Relaxed structures from a DFT study of anatase TiO2; (001) film at -2% biaxial strain

They can include metastable forms, forms that only their symmetry keeps from distorting, and reference structures, such as a clean host or a free molecule. Many lattices were held, and may come from another functional. Learned potentials proposed many of the starting structures, and made any amorphous part.

A crystal, started in the anatase structure (TiO2), relaxed in PBEsol while clamped as a (001) film:
{"group": "I4_1/amd", "origin": 2, "cell": {"a": 3.694, "c": 9.869}, "sites": [["O", "8e", 0, 0.25, 0.1716], ["Ti", "4b", 0, 0.25, 0.375]]}

A crystal, started in the anatase structure (TiO2), relaxed in r2SCAN+rVV10 while clamped as a (001) film:
{"group": "I4_1/amd", "origin": 2, "cell": {"a": 3.699, "c": 9.834}, "sites": [["O", "8e", 0, 0.25, 0.1709], ["Ti", "4b", 0, 0.25, 0.375]]}

A crystal, started in the anatase structure (TiO2), relaxed in LDA while clamped as a (001) film:
{"group": "I4_1/amd", "origin": 2, "cell": {"a": 3.667, "c": 9.782}, "sites": [["O", "8e", 0, 0.25, 0.1714], ["Ti", "4b", 0, 0.25, 0.375]]}
